Relaxed surfaces of W5Si3 (I4/mcm)

Miller indices refer to the conventional cell with roughly a = 9.6 Å, c = 4.9 Å. A slab's termination, or an adsorbate's site, needn't be the most stable one. Unless it was free, the lattice is the bulk crystal's, which may come from another functional.

A (101) slab (18 Si and 30 W atoms), relaxed in r2SCAN:
48
Lattice="7.2355 0 0 0.8434 7.1861 0 0 0 27.2603" pbc="T T F"
W 1.586 4.237 7.802
Si 5.608 0.736 7.941
Si 2.065 1.768 7.898
Si 3.776 5.508 7.93
W 6.349 5.386 8.028
W 4.285 3.043 8.255
W 1.583 6.839 8.467
W 7.007 2.634 8.905
W 3.53 0.276 9.534
Si 0.583 4.844 10.064
W 5.233 4.76 10.201
W 2.574 3.314 10.265
Si 1.27 1.141 10.358
W 6.135 0.029 10.506
Si 4.863 2.19 10.664
W 2.625 5.863 11.154
W 7.096 2.793 11.77
Si 4.887 6.503 12.118
W 2.776 1.458 12.433
Si 0.419 0.373 12.538
W 4.465 3.969 12.504
W 7.101 5.35 12.662
Si 1.895 3.843 12.895
W 5.306 1.169 13.3
W 2.772 6.018 13.96
Si 6.184 3.343 14.366
W 0.978 1.836 14.599
Si 7.659 6.814 14.722
W 3.614 3.217 14.756
W 5.303 5.728 14.827
Si 3.192 0.683 15.142
W 0.983 4.393 15.49
W 5.454 1.323 16.106
Si 3.216 4.997 16.597
W 1.943 7.157 16.755
Si 6.809 6.045 16.902
W 5.505 3.872 16.995
W 2.846 2.426 17.06
Si 7.496 2.342 17.196
W 4.549 6.91 17.726
W 1.072 4.552 18.355
W 6.496 0.347 18.794
W 3.794 4.143 19.005
W 1.73 1.8 19.233
Si 4.303 1.678 19.33
Si 2.471 6.45 19.319
Si 6.014 5.418 19.362
W 6.493 2.949 19.458

A (110) slab (24 Si and 40 W atoms), relaxed in r2SCAN:
64
Lattice="7.2355 0 0 -3.3737 9.2875 0 0 0 28.3414" pbc="T T F"
Si -0.36 1.126 7.382
Si -2.885 8.147 7.387
Si 3.225 1.172 8.336
Si 1.44 5.779 8.327
W 1.019 2.961 8.514
W -0.599 7.71 8.512
W 1.968 8.584 8.482
W 3.477 3.9 8.609
W 3.76 6.564 9.334
W 1.003 0.353 9.433
W 5.443 2.008 9.361
W -0.761 4.99 9.407
W 3.604 0 10.77
W 2.766 2.306 10.798
Si 0.181 2.748 10.806
Si 4.533 4.24 10.801
W 1.954 4.659 10.78
W 1.124 6.964 10.762
Si -1.477 7.278 10.768
Si 2.836 8.937 10.769
W 5.439 1.972 12.12
W -0.721 4.993 12.114
W 3.767 6.62 12.1
W 0.955 0.347 12.159
Si 3.205 1.15 13.069
Si 1.515 5.813 13.056
W -0.614 7.662 13.135
W 1.962 8.591 13.144
W 1.058 3.018 13.183
W 3.634 3.954 13.161
Si -0.425 1.168 14.178
Si 5.966 3.481 14.177
Si -2.104 5.807 14.164
Si -2.949 8.12 14.163
W 1.9 0.696 15.197
W 4.476 1.626 15.207
W 0.228 5.333 15.18
W 2.804 6.269 15.159
Si 2.346 3.475 15.285
Si 0.657 8.138 15.272
W 0.095 2.667 16.242
W 4.583 4.294 16.228
W -1.577 7.315 16.221
W 2.907 8.94 16.183
Si -0.671 5.048 17.541
Si 3.681 6.539 17.535
W 1.096 6.982 17.544
W 3.631 0 17.571
Si 1.026 0.351 17.573
Si 5.339 2.01 17.573
W 2.738 2.324 17.579
W 1.908 4.629 17.561
W 4.623 4.298 18.934
W 2.859 8.934 18.908
W 0.102 2.723 19.008
W -1.581 7.279 18.98
W 0.385 5.388 19.733
W 4.461 1.578 19.83
W 2.843 6.327 19.827
W 1.894 0.704 19.86
Si 2.421 3.508 20.015
Si 0.637 8.115 20.005
Si 6.747 1.141 20.955
Si 4.222 8.161 20.959

A (211) slab (24 Si and 40 W atoms), relaxed in r2SCAN:
64
Lattice="7.2355 0 0 -2.5302 9.735 0 0 0 27.7388" pbc="T T F"
Si 3.16 4.951 7.423
W 1 3.613 7.767
Si 6.018 2.295 7.96
Si -1.112 7.271 8.059
W 3.482 2.113 8.184
W 5.424 4.842 8.619
W 1.11 6.126 8.696
W 0.17 9.384 8.924
W 3.643 6.82 9.254
W 0.865 1.683 9.433
W 5.284 0.31 9.54
Si -2.201 8.915 9.529
W 2.819 3.938 9.777
Si 0.196 4.317 10.152
Si 1.558 8.032 10.505
W 5.438 2.886 10.553
Si 3.184 1.59 10.69
W -0.773 6.936 10.709
Si 4.518 5.422 11.165
W 1.957 5.642 11.435
Si 6.808 0.807 11.453
W 3.763 8.071 11.816
W -0.645 9.489 11.802
W 1.06 2.84 12.031
W 4.471 0.45 12.509
W 3.627 3.537 12.665
W -0.733 4.994 12.654
W 1.091 7.371 13.024
Si 5.958 2.491 13.057
Si -1.486 7.636 13.329
Si 2.363 1.673 13.835
W 3.757 6.166 13.78
Si 1.499 4.972 13.904
W 0.105 0.479 13.959
Si 2.817 8.745 14.409
Si 5.139 4.155 14.682
W 0.24 9.009 14.715
W 4.595 1.651 15.085
W 0.235 3.108 15.074
W -0.609 6.195 15.229
W 2.802 3.806 15.708
W 1.976 6.891 15.937
W 4.804 8.309 15.923
W 1.905 1.004 16.304
Si 4.289 5.838 16.286
Si 6.58 1.224 16.574
Si 0.678 5.056 17.049
W 2.105 9.444 17.03
W 5.659 3.759 17.186
Si -0.226 8.349 17.234
Si 3.665 2.328 17.587
W 1.043 2.707 17.962
W -1.422 6.335 18.199
Si 3.533 7.465 18.21
W 2.996 4.963 18.306
W -2.312 9.561 18.485
W 1.161 6.997 18.815
W 2.752 0.52 19.043
W 5.673 1.804 19.119
W 0.379 4.532 19.555
Si 2.443 9.11 19.68
Si 5.079 4.351 19.779
W 2.862 3.033 19.972
Si 0.702 1.695 20.315

A (100) slab (18 Si and 30 W atoms), relaxed in r2SCAN:
48
Lattice="4.9406 0 0 0 9.6176 0 0 0 29.674" pbc="T T F"
W 2.47 0.69 7.739
W 0 8.928 7.739
Si 0 1.77 8.272
Si 2.47 7.847 8.272
W 2.47 2.611 9.396
W 0 7.007 9.396
Si 1.235 4.809 9.768
Si 3.705 4.809 9.768
W 1.235 0 10.07
W 3.705 0 10.07
W 0 2.66 10.734
W 2.47 6.957 10.734
Si 2.47 1.632 11.686
Si 0 7.986 11.686
W 2.47 4.144 12.124
W 0 5.474 12.124
W 0 0.755 12.688
W 2.47 8.863 12.688
Si 0 3.203 13.221
Si 2.47 6.414 13.221
W 2.47 2.165 14.103
W 0 7.452 14.103
Si 1.235 0 14.837
Si 3.705 0 14.837
W 1.235 4.809 14.837
W 3.705 4.809 14.837
W 0 2.165 15.571
W 2.47 7.452 15.571
Si 2.47 3.203 16.453
Si 0 6.414 16.453
W 2.47 0.755 16.986
W 0 8.863 16.986
W 0 4.144 17.55
W 2.47 5.474 17.55
Si 0 1.632 17.988
Si 2.47 7.986 17.988
W 2.47 2.66 18.94
W 0 6.957 18.94
W 1.235 0 19.604
W 3.705 0 19.604
Si 1.235 4.809 19.906
Si 3.705 4.809 19.906
W 0 2.611 20.278
W 2.47 7.007 20.278
Si 2.47 1.77 21.402
Si 0 7.847 21.402
W 0 0.69 21.935
W 2.47 8.928 21.935

A (001) slab (30 Si and 50 W atoms), relaxed in r2SCAN with the first 32 atoms held:
80
Lattice="9.6176 0 0 0 9.6176 0 0 0 25.8565" pbc="T T F"
W 7.467 0.726 11.075
Si 3.195 1.614 11.075
W 0.726 2.151 11.075
W 5.535 2.658 11.075
Si 8.004 3.195 11.075
W 2.658 4.083 11.075
W 6.959 5.535 11.075
Si 1.614 6.423 11.075
W 4.083 6.959 11.075
W 8.891 7.467 11.075
Si 6.423 8.004 11.075
W 2.151 8.891 11.075
Si 0 0 12.311
W 4.809 0 12.311
W 0 4.809 12.311
Si 4.809 4.809 12.311
W 2.151 0.726 13.546
Si 6.423 1.614 13.546
W 8.891 2.151 13.546
W 4.083 2.658 13.546
Si 1.614 3.195 13.546
W 6.959 4.083 13.546
W 2.658 5.535 13.546
Si 8.004 6.423 13.546
W 5.535 6.959 13.546
W 0.726 7.467 13.546
Si 3.195 8.004 13.546
W 7.467 8.891 13.546
Si 0 0 14.781
W 4.809 0 14.781
W 0 4.809 14.781
Si 4.809 4.809 14.781
Si 0 0 7.414
Si 4.809 4.809 7.414
W 4.809 0 7.468
W 0 4.809 7.468
Si 6.498 1.689 8.41
Si 1.689 3.12 8.41
Si 7.929 6.498 8.41
Si 3.12 7.929 8.41
W 2.178 0.627 8.666
W 8.991 2.178 8.666
W 4.182 2.631 8.666
W 6.987 4.182 8.666
W 2.631 5.435 8.666
W 5.435 6.987 8.666
W 0.627 7.44 8.666
W 7.44 8.991 8.666
W 4.809 0 9.817
W 0 4.809 9.817
Si 0 0 9.851
Si 4.809 4.809 9.851
W 7.442 0.741 15.972
Si 3.229 1.58 15.99
W 0.741 2.176 15.972
W 5.55 2.633 15.972
Si 8.037 3.229 15.99
W 2.633 4.068 15.972
W 6.985 5.55 15.972
Si 1.58 6.389 15.99
W 4.068 6.985 15.972
W 8.876 7.442 15.972
Si 6.389 8.037 15.99
W 2.176 8.876 15.972
Si 0 0 17.311
Si 4.809 4.809 17.311
W 4.809 0 17.527
W 0 4.809 17.527
W 2.178 0.703 18.221
W 8.915 2.178 18.221
W 4.106 2.63 18.221
W 6.987 4.106 18.221
W 2.63 5.512 18.221
W 5.512 6.987 18.221
W 0.703 7.439 18.221
W 7.439 8.915 18.221
Si 6.435 1.627 18.582
Si 1.627 3.182 18.582
Si 7.991 6.435 18.582
Si 3.182 7.991 18.582

A (112) slab (30 Si and 50 W atoms), relaxed in r2SCAN:
80
Lattice="7.2355 0 0 0 13.6014 0 0 0 26.3494" pbc="T T F"
W 5.972 3.4 7.519
Si 2.742 10.201 7.802
Si 4.927 1.063 8.047
Si 4.927 5.738 8.047
W 2.524 1.955 8.097
W 2.524 4.846 8.097
Si 1.078 6.943 8.257
W 3.462 7.817 8.347
W 3.462 12.585 8.347
Si 1.078 13.459 8.257
W 6.094 7.746 9.2
W 6.094 12.656 9.2
W 7.08 1.929 9.254
W 7.08 4.871 9.254
Si 6.956 10.201 9.354
W 4.44 3.4 9.473
W 4.53 10.201 9.514
W 1.762 8.847 10.042
W 1.762 11.555 10.042
Si 1.786 3.4 10.176
W 2.721 1.028 10.43
W 2.721 5.773 10.43
Si 0.435 0.005 10.875
Si 0.435 6.796 10.875
Si 4.039 7.93 10.87
Si 4.039 12.472 10.87
W 5.303 1.038 11.332
W 5.303 5.763 11.332
Si 6.205 3.4 11.485
W 6.302 8.852 11.705
W 6.302 11.55 11.705
W 3.636 3.4 11.985
W 3.636 10.201 11.961
W 0.918 2.051 12.371
W 0.918 4.75 12.371
Si 1.09 10.201 12.375
W 1.917 7.813 12.742
W 1.917 12.589 12.742
Si 6.814 0.005 13.175
Si 3.196 1.134 13.175
Si 3.196 5.667 13.175
Si 6.814 6.796 13.175
W 4.475 7.813 13.608
W 4.475 12.589 13.608
W 5.474 2.051 13.978
W 5.474 4.75 13.978
Si 5.302 10.201 13.974
W 2.756 3.4 14.364
W 2.756 10.201 14.388
W 0.09 8.852 14.644
W 0.09 11.55 14.644
Si 0.187 3.4 14.865
W 1.089 1.038 15.018
W 1.089 5.763 15.018
Si 5.957 0.005 15.475
Si 5.957 6.796 15.475
Si 2.353 7.93 15.48
Si 2.353 12.472 15.48
W 3.671 1.028 15.919
W 3.671 5.773 15.919
Si 4.606 3.4 16.173
W 4.63 8.847 16.307
W 4.63 11.555 16.307
W 1.862 10.201 16.835
W 1.952 3.4 16.876
Si 6.671 10.201 16.995
W 6.547 1.929 17.096
W 6.547 4.871 17.096
W 0.298 7.746 17.15
W 0.298 12.656 17.15
W 2.93 7.817 18.003
W 2.93 12.585 18.003
Si 5.314 6.943 18.092
Si 5.314 13.459 18.092
Si 1.465 1.063 18.302
W 3.868 1.955 18.252
W 3.868 4.846 18.252
Si 1.465 5.738 18.302
Si 3.65 10.201 18.547
W 0.42 3.4 18.83

A (321) slab (30 Si and 50 W atoms), relaxed in r2SCAN:
80
Lattice="7.2355 0 0 3.0184 13.4547 0 0 0 25.7208" pbc="T T F"
Si 3.149 4.113 7.432
Si 6.059 6.291 7.444
Si 4.944 13.408 7.634
W 7.605 8.288 7.833
W 7.561 12.896 7.853
W 1.052 2.728 7.983
W 5.656 10.878 8.025
Si 6.123 1.454 8.265
Si 5.162 8.375 8.267
W 8.336 5.497 8.36
W 2.85 9.293 8.368
W 5.445 4.119 8.589
Si 8.048 10.638 8.618
W 2.871 12.173 8.624
W 3.604 1.65 8.656
W 3.681 6.313 8.757
Si 8.812 7.753 9.806
W 2.809 3.645 9.961
Si 4.298 10.416 9.982
W 5.721 12.606 10.014
W 0.885 1.343 10.078
W 6.432 6.754 10.099
Si 7.421 4.056 10.173
W 8.38 13.45 10.399
W 6.643 9.536 10.501
W 5.441 2.737 10.911
Si 4.516 5.364 10.94
W 3.824 8.1 10.918
W 9.14 10.338 10.984
Si 3.411 12.443 11.089
Si 3.221 1.508 11.244
W 1.947 5.65 11.153
Si 7.087 11.876 11.98
Si 6.809 1.002 12.283
W 1.085 3.092 12.349
W 8.318 7.704 12.292
W 4.831 10.726 12.435
W 6.519 5.327 12.466
Si 5.76 8.066 12.5
W 3.64 3.907 12.849
W 1.909 0.099 12.872
Si 2.808 9.395 13.221
W 3.736 6.735 13.285
W 9.284 12.134 13.255
W 4.463 0.915 13.371
Si 5.975 3.005 13.438
W 7.485 9.758 13.429
Si 1.48 5.585 13.741
Si 2.327 2.499 14.476
Si 5.156 5.018 14.632
W 6.62 11.812 14.568
W 6.662 7.124 14.737
W 7.343 1.27 14.81
W 4.743 9.362 14.803
Si 4.051 12.097 14.781
W 1.924 7.926 15.22
W 7.423 4.012 15.322
Si 8.382 13.406 15.548
W 4.664 2.664 15.642
W 9.37 10.708 15.622
W 2.846 4.856 15.707
Si 4.269 7.045 15.739
W 2.74 0.362 15.76
Si 6.991 9.708 15.914
W 4.886 11.148 16.964
W 1.944 2.357 17.065
W 5.696 5.289 17.097
Si 7.754 6.823 17.103
W 3.122 13.343 17.132
W 5.717 8.169 17.353
W 7.466 11.965 17.361
Si 6.661 2.553 17.456
Si 3.405 9.087 17.454
W 4.496 1.279 17.737
W 2.912 6.584 17.696
W 8.241 4.565 17.867
W 8.198 9.174 17.888
Si 3.623 4.054 18.086
Si 2.508 11.171 18.277
Si 5.418 13.349 18.288

A (111) slab (36 Si and 60 W atoms), relaxed in r2SCAN:
96
Lattice="10.8125 0 0 -2.2576 10.5741 0 0 0 26.7315" pbc="T T F"
Si 4.956 6.149 7.585
Si 3.998 9.911 8.046
Si 7.037 2.988 8.065
Si 0.471 8.336 8.14
W 1.807 2.91 8.298
W 9.389 3.785 8.281
W 0.407 5.797 8.301
W 4.658 3.695 8.383
W 6.217 8.23 8.358
W 1.576 0.061 8.496
Si 3.69 1.389 8.639
W 8.196 0.796 8.73
Si 2.759 5.216 8.655
W 2.944 7.702 8.682
W 7.111 5.506 8.895
W 8.801 7.798 8.933
Si -0.283 1.739 9.076
W 5.887 1.339 9.899
W 1.905 9.826 9.913
Si 9.33 5.6 10.09
W 7.777 10.025 10.095
W 4.655 6.197 10.204
W 0.681 3.95 10.298
W 4.894 9.152 10.326
Si 5.989 3.875 10.403
Si -0.543 9.183 10.425
W 8.467 3.22 10.607
W 0.621 6.936 10.608
W 3.442 3.397 10.747
Si 6.831 7.574 10.724
W 1.752 1.207 10.807
Si 2.856 7.865 11.33
Si 7.975 0.833 11.361
W 7.302 5.446 11.949
Si 3.981 1.181 11.99
W 8.996 7.584 11.955
W 10.174 1.824 12.149
W 2.347 5.556 12.183
W 3.701 10.1 12.338
W -0.557 4.811 12.358
Si 4.831 4.828 12.368
Si -1.703 10.128 12.372
W 6.033 2.548 12.565
W 0.784 9.461 12.576
Si 1.436 3.225 12.707
W 4.918 7.382 12.792
W 6.652 9.49 12.751
Si 0.312 7.072 13.345
Si 8.243 3.503 13.386
W 3.637 3.192 13.94
W 1.903 1.084 13.98
Si 7.119 7.349 14.025
W 7.771 1.113 14.156
W 2.522 8.026 14.166
Si 10.258 0.446 14.36
W 4.853 0.474 14.393
Si 3.723 5.746 14.364
W 9.112 5.763 14.373
W 6.208 5.018 14.548
W -1.619 8.75 14.582
Si 4.573 9.393 14.741
W -0.442 2.99 14.776
W 1.253 5.129 14.782
Si 5.699 2.709 15.402
Si 0.58 9.741 15.37
W 6.803 9.368 15.924
Si 1.724 3 16.007
W 5.113 7.177 15.984
W 7.934 3.638 16.123
W 0.088 7.354 16.124
Si 9.098 1.391 16.306
Si 2.566 6.699 16.329
W 3.661 1.423 16.406
W 7.874 6.624 16.433
W 3.9 4.377 16.527
W 0.778 0.549 16.637
Si -0.775 4.975 16.642
W 6.65 0.748 16.819
W 2.668 9.235 16.832
Si 8.838 8.835 17.655
W -0.247 2.776 17.799
W 1.444 5.069 17.837
W 5.611 2.872 18.049
W 0.359 9.778 18.001
Si 5.796 5.358 18.077
Si 4.865 9.185 18.092
W 6.979 10.513 18.236
W 3.897 6.879 18.349
W 2.338 2.344 18.373
W 8.148 4.777 18.43
W 6.748 7.664 18.434
W -0.834 6.789 18.45
Si 8.084 2.238 18.591
Si 4.557 0.664 18.686
Si 1.518 7.587 18.666
Si 3.599 4.425 19.146
